Relaxed structures from a DFT study of the aqueous cleavage of the Si-H bond of Si(OH)2F-H by HF; 3 further explicit waters

They can include metastable forms and fragments. Learned potentials proposed many of the starting structures.

The reactants' complex (2 F, 10 H, 5 O and 1 Si atoms, singlet), relaxed in B3LYP-D4 in a continuum of water:
18
pbc="F F F"
O 0.729 1.182 0.457
Si 0.302 0.93 2.011
O -0.159 -0.588 2.334
F -0.934 1.953 2.228
H 1.333 1.312 2.979
F -1.676 -1.916 0.633
O -1.37 1.452 -1.399
O 1.781 -0.848 -0.982
O -0.905 -1.195 -1.485
H 1.198 0.464 -0.046
H -0.746 -1.099 1.718
H -1.338 -1.599 -0.344
H -0.619 1.574 -0.778
H 2.222 -1.544 -0.468
H -1.135 1.962 -2.189
H 2.394 -0.631 -1.703
H 0.08 -1.177 -1.407
H -1.156 -0.232 -1.559

The products' complex (2 F, 10 H, 5 O and 1 Si atoms, singlet), relaxed in B3LYP-D4 in a continuum of water:
18
pbc="F F F"
O 0.939 1.574 1.365
Si 0.785 0.253 2.259
O 1.174 -1.156 1.601
F -0.703 0.176 2.869
H 1.412 -0.122 -3.052
F 1.724 0.444 3.54
O -2.14 -0.241 -0.463
O 0.087 -1.871 -0.671
O -0.261 1.727 -0.957
H 0.499 1.645 0.459
H 0.782 -1.443 0.717
H 0.316 1.358 -1.645
H -2.476 -0.201 0.447
H -2.925 -0.363 -1.021
H 0.602 -1.505 -1.407
H -0.754 -1.355 -0.671
H 1.93 0.011 -2.508
H -0.991 1.07 -0.862

An intermediate (2 F, 10 H, 5 O and 1 Si atoms, singlet), relaxed in B3LYP-D4 in a continuum of water:
18
pbc="F F F"
O -1.147 0.954 -0.782
Si -1.224 1.031 0.917
O 0.264 1.106 1.712
F -1.349 2.754 0.863
H -2.508 0.952 1.64
F -1.113 -0.701 0.953
O 0.78 -0.499 -1.721
O -0.216 -2.64 -0.717
O 2.36 0.141 0.186
H -1.208 1.823 -1.21
H 1.674 0.447 0.831
H -0.923 -3.069 -1.224
H 1.51 -0.281 -1.022
H 0.004 0.111 -1.454
H -0.67 -2.088 -0.043
H 0.441 -1.431 -1.464
H 2.792 -0.62 0.606
H 0.532 2.012 1.93

An intermediate (2 F, 10 H, 5 O and 1 Si atoms, singlet), relaxed in B3LYP-D4 in a continuum of water:
18
pbc="F F F"
O -0.16 -0.381 -1.139
Si 1.285 0.836 -1.044
O 1.225 0.723 0.621
F 0.259 1.909 -1.73
H 2.03 -0.127 -1.867
F 2.552 1.958 -1.048
O -1.075 0.847 2.173
O -2.439 0.414 -0.129
O 0.316 -2.804 -0.202
H -1.064 -0.099 -0.78
H 1.907 1.242 1.076
H 0.764 -2.768 0.659
H 0.915 -3.315 -0.77
H -1.132 1.743 2.539
H -0.224 0.827 1.675
H -3.089 -0.299 -0.031
H 0.031 -1.302 -0.788
H -2.101 0.596 0.786
